Relaxed crystal structures

Ti5Te4 (I4/m), no spin, relaxed in r2SCAN:
{"group": "I4/m", "cell": {"a": 10.193, "c": 3.755}, "sites": [["Ti", "2a", 0, 0, 0], ["Ti", "8h", 0.3138, 0.3789, 0], ["Te", "8h", 0.0599, 0.2777, 0]]}

La3SnTe2 (C2/c), relaxed in r2SCAN:
{"group": "C2/c", "cell": {"a": 8.024, "b": 13.868, "c": 8.017, "beta": 109.55}, "sites": [["La", "4c", 0.25, 0.25, 0], ["La", "8f", 0.2399, 0.08, 0.4992], ["Sn", "4e", 0, 0.9139, 0.25], ["Te", "4e", 0, 0.2523, 0.25], ["Te", "4e", 0, 0.5831, 0.25]]}

La2Te (Pnma), relaxed in r2SCAN:
{"group": "Pnma", "cell": {"a": 25.65, "b": 4.267, "c": 11.838}, "sites": [["La", "4c", 0.055, 0.25, 0.9586], ["La", "4c", 0.1481, 0.75, 0.1293], ["La", "4c", 0.0316, 0.25, 0.2316], ["La", "4c", 0.1443, 0.75, 0.774], ["La", "4c", 0.2648, 0.25, 0.9626], ["La", "4c", 0.0662, 0.75, 0.4705], ["Te", "4c", 0.0555, 0.25, 0.6755], ["Te", "4c", 0.1499, 0.25, 0.352], ["Te", "4c", 0.2284, 0.25, 0.6805]]}

La2Te (R-3m), relaxed in r2SCAN:
{"group": "R-3m", "cell": {"a": 4.298, "c": 21.819}, "sites": [["Te", "3a", 0, 0, 0], ["La", "6c", 0, 0, 0.2395]]}

La2Te (R-3m), relaxed in PBEsol:
{"group": "R-3m", "cell": {"a": 4.251, "c": 21.127}, "sites": [["Te", "3a", 0, 0, 0], ["La", "6c", 0, 0, 0.241]]}

Sc5GeTe5 (C2/m), relaxed in r2SCAN:
{"group": "C2/m", "cell": {"a": 12.997, "b": 5.811, "c": 8.182, "beta": 108.65}, "sites": [["Sc", "2a", 0, 0, 0], ["Sc", "4i", 0.3449, 0, 0.1592], ["Sc", "4i", 0.3456, 0, 0.6853], ["Ge", "2b", 0, 0.5, 0], ["Te", "2d", 0, 0.5, 0.5], ["Te", "4i", 0.166, 0, 0.8292], ["Te", "4i", 0.1727, 0, 0.3342]]}
